Relaxed crystal structures

Cr3Se8 (R-3), relaxed in r2SCAN:
{"group": "R-3", "cell": {"a": 8.566, "c": 10.854}, "sites": [["Cr", "9d", 0.5, 0, 0.5], ["Se", "6c", 0, 0, 0.128], ["Se", "18f", 0.0141, 0.2606, 0.3682]]}

KNi2S2 (I4/mmm), relaxed in r2SCAN:
{"group": "I4/mmm", "cell": {"a": 3.704, "c": 13.137}, "sites": [["K", "2a", 0, 0, 0], ["Ni", "4d", 0, 0.5, 0.25], ["S", "4e", 0, 0, 0.3514]]}
